Relaxed structures from a DFT study of CH2CCHCCH2 adsorbed on Ni/Si-terminated NiSi(010) (axes b < a < c)

They can include metastable forms and reference structures, such as a clean host or a free molecule. Learned potentials proposed many of the starting structures, and made any amorphous part.

A slab (C5H5Ni40Si40), relaxed in rev-vdW-DF2 with the first 32 atoms held:
90
Lattice="11.2008 0 0 -5.6004 10.3126 0 0 0 22.5" pbc="T T F"
Ni 1.742 0.04 6
Ni 7.342 0.04 6
Si -0.473 0.931 6
Si 5.128 0.931 6
Ni 1.058 2.618 6
Ni 6.659 2.618 6
Si 3.273 3.509 6
Si 8.873 3.509 6
Ni 1.742 5.196 6
Ni 7.343 5.196 6
Si -0.473 6.087 6
Si 5.128 6.087 6
Ni 1.058 7.774 6
Ni 6.659 7.774 6
Si -2.328 8.666 6
Si 3.273 8.666 6
Si 2.328 1.647 7.682
Si 7.928 1.647 7.682
Ni -1.058 2.538 7.682
Ni 4.542 2.538 7.682
Si 0.473 4.225 7.682
Si 6.073 4.225 7.682
Ni -1.742 5.117 7.682
Ni 3.858 5.117 7.682
Si -3.273 6.803 7.682
Si 2.328 6.803 7.682
Ni -1.058 7.695 7.682
Ni 4.542 7.695 7.682
Si 0.473 9.382 7.682
Si 6.073 9.382 7.682
Ni -1.742 10.273 7.682
Ni 3.858 10.273 7.682
Ni 1.747 0.061 9.326
Si 5.121 0.929 9.346
Ni 6.654 2.618 9.337
Si 3.255 3.512 9.346
Si -0.459 6.093 9.347
Si 5.155 6.075 9.329
Ni 6.662 7.795 9.349
Si -2.348 8.684 9.328
Si 3.27 8.685 9.344
Ni 7.348 0.05 9.372
Si -0.484 0.935 9.363
Ni 1.043 2.623 9.376
Si 8.869 3.505 9.363
Ni 1.752 5.213 9.361
Ni 7.345 5.207 9.397
Ni 1.074 7.789 9.396
Ni 4.564 7.679 10.943
Si 2.322 1.595 11.049
Si 7.924 1.638 11.04
Ni 4.519 2.516 10.999
Si 0.408 4.243 10.992
Si 6.05 4.178 11.024
Ni -1.747 5.136 11.043
Ni 3.892 5.117 11.023
Ni -1.073 7.707 10.978
Si -5.09 9.409 11.027
Si 0.435 9.409 11.029
Ni -1.75 10.267 11.041
Ni -1.109 2.532 11.074
Si 2.411 6.822 11.059
Si -3.281 6.851 11.056
Ni 3.901 10.262 11.093
Ni 1.027 2.665 12.479
Ni 1.704 5.224 12.504
Ni 7.323 5.241 12.51
Ni 1.081 7.833 12.512
Ni 7.325 0.071 12.566
Ni 6.648 2.645 12.589
Si 3.152 3.492 12.583
Ni 6.613 7.853 12.645
Si -0.414 0.896 12.7
Si 5.198 0.91 12.683
Si 8.759 3.515 12.693
Si 5.199 5.998 12.716
Si -0.399 6.117 12.658
Si -2.346 8.591 12.684
Si 3.251 8.688 12.692
Ni 1.833 0.044 12.754
C 4.568 8.046 13.927
C -5.296 10.221 14.165
C 4.401 6.609 14.352
C 5.645 8.8 14.412
H 3.354 6.312 14.503
C 1.393 0.522 14.812
H 1.472 1.609 14.878
H 5.017 6.338 15.223
H 6.239 8.358 15.228
H -3.615 10.267 15.537

A slab (C5H5Ni40Si40), relaxed in rev-vdW-DF2 with the first 32 atoms held:
90
Lattice="11.2008 0 0 -5.6004 10.3126 0 0 0 22.5" pbc="T T F"
Ni 1.742 0.04 6
Ni 7.342 0.04 6
Si -0.473 0.931 6
Si 5.128 0.931 6
Ni 1.058 2.618 6
Ni 6.659 2.618 6
Si 3.273 3.509 6
Si 8.873 3.509 6
Ni 1.742 5.196 6
Ni 7.343 5.196 6
Si -0.473 6.087 6
Si 5.128 6.087 6
Ni 1.058 7.774 6
Ni 6.659 7.774 6
Si -2.328 8.666 6
Si 3.273 8.666 6
Si 2.328 1.647 7.682
Si 7.928 1.647 7.682
Ni -1.058 2.538 7.682
Ni 4.542 2.538 7.682
Si 0.473 4.225 7.682
Si 6.073 4.225 7.682
Ni -1.742 5.117 7.682
Ni 3.858 5.117 7.682
Si -3.273 6.803 7.682
Si 2.328 6.803 7.682
Ni -1.058 7.695 7.682
Ni 4.542 7.695 7.682
Si 0.473 9.382 7.682
Si 6.073 9.382 7.682
Ni -1.742 10.273 7.682
Ni 3.858 10.273 7.682
Si 5.146 0.92 9.337
Ni 6.652 2.632 9.346
Si 3.272 3.538 9.348
Si 8.858 3.525 9.341
Ni 1.06 7.789 9.344
Ni 6.642 7.776 9.33
Si -2.344 8.662 9.337
Ni 1.75 0.047 9.375
Ni 7.351 0.051 9.364
Si -0.454 0.938 9.351
Ni 1.067 2.634 9.41
Ni 1.746 5.211 9.369
Ni 7.334 5.204 9.376
Si -0.477 6.091 9.351
Si 5.096 6.093 9.383
Si 3.27 8.664 9.352
Si 7.953 1.658 11.012
Ni -1.1 2.545 11.018
Ni 4.544 2.532 10.966
Si 6.038 4.245 11.037
Si 0.413 4.276 11.016
Si -3.259 6.818 11.016
Ni -1.064 7.695 10.992
Si 6.086 9.302 11.028
Ni -1.713 10.242 11.005
Ni 3.869 10.266 11.026
Si 2.425 1.654 11.051
Ni -1.731 5.122 11.066
Ni 3.869 5.125 11.134
Si 2.309 6.807 11.054
Ni 4.498 7.694 11.067
Si 0.512 9.377 11.06
Ni 1.048 2.685 12.425
Ni 1.817 0.015 12.519
Si -0.252 0.895 12.483
Ni 6.57 2.627 12.532
Ni 7.356 5.233 12.548
Ni 1.664 5.262 12.575
Ni 1.031 7.821 12.604
Ni 6.712 7.789 12.607
Ni 7.357 0.177 12.734
Si 5.121 0.793 12.663
Si 8.782 3.446 12.73
Si 3.15 3.518 12.722
Si -0.467 6.117 12.742
Si 5.233 6.093 12.708
Si -2.329 8.58 12.719
Si 3.138 8.69 12.673
C 7.55 1.653 14.061
C 5.093 2.024 14.071
H 9.731 1.733 14.447
C 8.837 2.371 14.363
C 3.916 2.883 14.381
C 6.376 2.27 14.608
H 3.111 2.311 14.871
H 4.18 3.735 15.031
H 8.769 3.008 15.262
H 6.482 3.072 15.354

A slab (C5H5Ni40Si40), relaxed in rev-vdW-DF2 with the first 32 atoms held:
90
Lattice="11.2008 0 0 -5.6004 10.3126 0 0 0 22.5" pbc="T T F"
Ni 1.742 0.04 6
Ni 7.342 0.04 6
Si -0.473 0.931 6
Si 5.128 0.931 6
Ni 1.058 2.618 6
Ni 6.659 2.618 6
Si 3.273 3.509 6
Si 8.873 3.509 6
Ni 1.742 5.196 6
Ni 7.343 5.196 6
Si -0.473 6.087 6
Si 5.128 6.087 6
Ni 1.058 7.774 6
Ni 6.659 7.774 6
Si -2.328 8.666 6
Si 3.273 8.666 6
Si 2.328 1.647 7.682
Si 7.928 1.647 7.682
Ni -1.058 2.538 7.682
Ni 4.542 2.538 7.682
Si 0.473 4.225 7.682
Si 6.073 4.225 7.682
Ni -1.742 5.117 7.682
Ni 3.858 5.117 7.682
Si -3.273 6.803 7.682
Si 2.328 6.803 7.682
Ni -1.058 7.695 7.682
Ni 4.542 7.695 7.682
Si 0.473 9.382 7.682
Si 6.073 9.382 7.682
Ni -1.742 10.273 7.682
Ni 3.858 10.273 7.682
Ni 7.359 0.044 9.35
Si 5.18 0.929 9.31
Si 3.216 3.53 9.289
Ni 1.723 5.219 9.35
Si 5.139 6.127 9.337
Si -2.344 8.655 9.345
Ni 1.723 0.039 9.387
Si -0.474 0.94 9.353
Ni 1.027 2.633 9.351
Ni 6.693 2.639 9.367
Si 8.912 3.518 9.381
Ni 7.374 5.202 9.35
Si -0.489 6.069 9.384
Ni 1.056 7.779 9.388
Ni 6.661 7.793 9.378
Si 3.265 8.649 9.35
Ni 4.52 2.557 10.866
Ni 3.855 5.125 10.947
Ni -1.731 10.278 10.94
Si 2.379 1.683 10.974
Si 7.978 1.653 11.045
Si 6.014 4.264 10.954
Si -3.213 6.764 11.024
Ni -1.053 7.677 11.029
Si 0.425 9.407 11.014
Ni 3.856 10.25 10.993
Ni -1.063 2.523 11.103
Si 0.487 4.199 11.063
Si 2.346 6.804 11.053
Ni 4.494 7.701 11.078
Si 6.014 9.386 11.078
Ni -1.689 5.075 11.158
Ni 6.56 2.674 12.421
Ni 1.805 0.1 12.48
Ni 7.302 5.189 12.512
Ni 6.681 7.759 12.503
Ni 1.068 7.86 12.534
Ni 7.221 0.145 12.55
Si 5.053 0.998 12.64
Ni 1.173 2.652 12.561
Ni 1.815 5.2 12.57
Si 5.187 6.034 12.631
Si -2.412 8.644 12.623
Si -0.346 0.946 12.675
Si 3.33 3.454 12.668
Si -0.305 6.084 12.68
Si 8.75 3.425 12.775
Si 3.174 8.742 12.751
C 9.779 0.454 14.151
C 4.036 9.295 14.41
H 5.005 8.784 14.53
C 9.123 2.859 14.557
C 9.115 1.417 14.853
H -2.098 4.851 15.339
H 3.393 9.073 15.277
C -2.05 3.779 15.545
H 8.522 1.111 15.729
H 9.233 3.485 16.596

A slab (C5H5Ni40Si40), relaxed in rev-vdW-DF2 with the first 32 atoms held:
90
Lattice="11.2008 0 0 -5.6004 10.3126 0 0 0 22.5" pbc="T T F"
Ni 1.742 0.04 6
Ni 7.342 0.04 6
Si -0.473 0.931 6
Si 5.128 0.931 6
Ni 1.058 2.618 6
Ni 6.659 2.618 6
Si 3.273 3.509 6
Si 8.873 3.509 6
Ni 1.742 5.196 6
Ni 7.343 5.196 6
Si -0.473 6.087 6
Si 5.128 6.087 6
Ni 1.058 7.774 6
Ni 6.659 7.774 6
Si -2.328 8.666 6
Si 3.273 8.666 6
Si 2.328 1.647 7.682
Si 7.928 1.647 7.682
Ni -1.058 2.538 7.682
Ni 4.542 2.538 7.682
Si 0.473 4.225 7.682
Si 6.073 4.225 7.682
Ni -1.742 5.117 7.682
Ni 3.858 5.117 7.682
Si -3.273 6.803 7.682
Si 2.328 6.803 7.682
Ni -1.058 7.695 7.682
Ni 4.542 7.695 7.682
Si 0.473 9.382 7.682
Si 6.073 9.382 7.682
Ni -1.742 10.273 7.682
Ni 3.858 10.273 7.682
Ni 1.768 0.045 9.345
Si -0.425 0.955 9.301
Ni 6.632 2.628 9.35
Si 8.847 3.534 9.322
Si -0.469 6.088 9.348
Si 5.142 6.092 9.345
Ni 1.042 7.786 9.339
Si 3.232 8.654 9.331
Ni 7.313 0.039 9.4
Si 5.127 0.926 9.358
Ni 1.084 2.644 9.36
Si 3.295 3.512 9.379
Ni 1.746 5.208 9.376
Ni 7.341 5.213 9.36
Ni 6.681 7.784 9.392
Si -2.318 8.662 9.355
Ni 3.856 10.306 10.896
Si 2.361 1.612 11.033
Si 7.951 1.692 10.988
Ni -1.081 2.559 10.95
Si 0.439 4.242 11.032
Si 6.058 4.2 11.039
Ni -1.739 5.116 11.046
Ni 3.881 5.126 11.034
Si 2.353 6.84 11.033
Ni -1.054 7.68 11.043
Ni 4.535 7.692 10.99
Si 6.003 9.413 10.973
Ni -1.708 10.254 11.04
Ni 4.533 2.503 11.104
Si -3.236 6.803 11.077
Si 0.485 9.318 11.137
Ni 1.608 0.094 12.514
Ni 7.424 0.119 12.509
Ni 1.015 2.624 12.508
Ni 1.746 5.223 12.519
Ni 6.634 7.857 12.506
Ni 6.696 2.646 12.572
Si 3.155 3.48 12.634
Ni 7.361 5.196 12.563
Si 5.262 6.072 12.622
Si 3.323 8.749 12.64
Si 10.668 0.927 12.659
Si 8.835 3.445 12.691
Si -0.451 6.111 12.655
Si -2.436 8.726 12.682
Si 5.226 0.904 12.764
Ni 1.247 7.749 12.786
C -1.361 9.12 14.186
C -0.001 6.988 14.286
C 4.324 0.275 14.406
H 3.348 0.795 14.421
H 1.588 5.499 14.567
C 1.299 6.563 14.642
C -0.395 8.309 14.72
H 4.918 0.555 15.292
H 1.904 7.146 15.347
H 0.262 8.745 15.489

A slab (C5H5Ni40Si40), relaxed in rev-vdW-DF2 with the first 32 atoms held:
90
Lattice="11.2008 0 0 -5.6004 10.3126 0 0 0 22.5" pbc="T T F"
Ni 1.742 0.04 6
Ni 7.342 0.04 6
Si -0.473 0.931 6
Si 5.128 0.931 6
Ni 1.058 2.618 6
Ni 6.659 2.618 6
Si 3.273 3.509 6
Si 8.873 3.509 6
Ni 1.742 5.196 6
Ni 7.343 5.196 6
Si -0.473 6.087 6
Si 5.128 6.087 6
Ni 1.058 7.774 6
Ni 6.659 7.774 6
Si -2.328 8.666 6
Si 3.273 8.666 6
Si 2.328 1.647 7.682
Si 7.928 1.647 7.682
Ni -1.058 2.538 7.682
Ni 4.542 2.538 7.682
Si 0.473 4.225 7.682
Si 6.073 4.225 7.682
Ni -1.742 5.117 7.682
Ni 3.858 5.117 7.682
Si -3.273 6.803 7.682
Si 2.328 6.803 7.682
Ni -1.058 7.695 7.682
Ni 4.542 7.695 7.682
Si 0.473 9.382 7.682
Si 6.073 9.382 7.682
Ni -1.742 10.273 7.682
Ni 3.858 10.273 7.682
Si 5.169 0.912 9.308
Ni 6.66 2.626 9.348
Si 3.246 3.523 9.325
Si 8.845 3.489 9.344
Si -0.422 6.109 9.306
Si -2.349 8.665 9.311
Ni 1.721 0.044 9.355
Ni 7.356 0.054 9.376
Si -0.491 0.928 9.373
Ni 1.056 2.618 9.388
Ni 1.762 5.215 9.366
Ni 7.338 5.207 9.365
Si 5.111 6.112 9.365
Ni 1.09 7.809 9.363
Ni 6.634 7.789 9.367
Si 3.305 8.673 9.392
Ni 4.547 2.542 10.932
Ni -1.714 5.125 10.912
Ni -1.747 10.231 10.941
Si 2.385 1.639 11.032
Ni -1.083 2.527 11.034
Si 0.43 4.221 11.007
Si 6.055 4.238 11.02
Si -3.201 6.849 10.972
Ni -1.04 7.704 10.966
Si 6.032 9.37 11.049
Si 7.883 1.651 11.119
Ni 3.89 5.12 11.055
Si 2.338 6.79 11.064
Si 0.504 9.406 11.098
Ni 3.838 10.294 11.1
Ni 4.496 7.685 11.171
Ni 7.439 5.27 12.435
Ni 1.78 0.046 12.531
Si 5.081 0.942 12.464
Ni 1.125 2.666 12.534
Ni 1.705 5.188 12.527
Ni 6.708 7.789 12.532
Si 8.847 3.56 12.646
Si -0.445 6.025 12.644
Ni 1.014 7.768 12.567
Si -0.327 0.931 12.658
Ni 6.624 2.756 12.695
Si 3.303 3.505 12.688
Si -2.365 8.614 12.657
Si 3.112 8.673 12.714
Ni 7.315 0.126 12.819
Si 5.277 6.022 12.751
C 4.675 3.684 14.054
C 5.636 1.353 14.194
C 4.743 5.122 14.422
C 5.589 2.751 14.573
H 3.751 5.529 14.688
C 6.485 0.359 14.765
H 0.492 9.656 14.863
H 5.48 5.35 15.21
H 6.243 3.074 15.397
H 7.189 0.659 15.552
